Relaxed structures: P-6m2 NbN(10-10) on Fm-3m TiN(100)

1 cell of NbN(10-10) on 1 of TiN(100), with [1-210] along [011]; the film is strained by +4.2% and +1.5% in the plane and −1.4% along its normal. The learned potential PET-MAD placed the film on the substrate, for up to three pairs of terminations. DFT then relaxed up to 6 Å on each side of the interface, with the rest of the substrate held and the rest of the film rigid, and the same atoms of each slab alone.

The interface (11 N, 5 Nb and 6 Ti atoms), relaxed in r2SCAN+rVV10:
22
Lattice="2.9929 0 0 0 2.9929 0 0 0 38.4" pbc="T T F"
N 0.001 2.993 7.558
Ti 1.496 1.494 7.741
N 1.496 1.495 9.722
Ti 2.991 2.991 9.742
Ti 1.494 1.496 11.822
N 2.992 2.992 11.851
N 1.495 1.496 13.926
Ti 2.992 2.992 13.959
Ti 1.496 1.496 16.023
N 2.992 0 16.063
Ti 2.992 0 18.169
N 1.496 1.497 18.2
N 0 0.001 20.175
Nb 1.496 1.497 20.766
N 1.497 0.001 22.469
Nb 0 1.497 23.306
N 0.002 0.001 24.981
Nb 1.494 1.497 25.819
N 1.493 0.001 27.489
Nb 2.987 1.498 28.345
N 2.988 0.002 30.042
Nb 1.492 1.501 30.784

The strained slab of P-6m2 NbN(10-10) alone (5 N and 5 Nb atoms), relaxed in r2SCAN+rVV10:
10
Lattice="2.9929 0 0 0 2.9929 0 0 0 24" pbc="T T F"
N 0.003 0.004 6.709
Nb 1.499 1.501 7.267
N 1.499 0.003 9.032
Nb 0.003 1.499 9.849
N 0.004 0.003 11.537
Nb 1.496 1.499 12.374
N 1.495 0.003 14.044
Nb 2.99 1.5 14.9
N 2.99 0.004 16.598
Nb 1.494 1.503 17.34
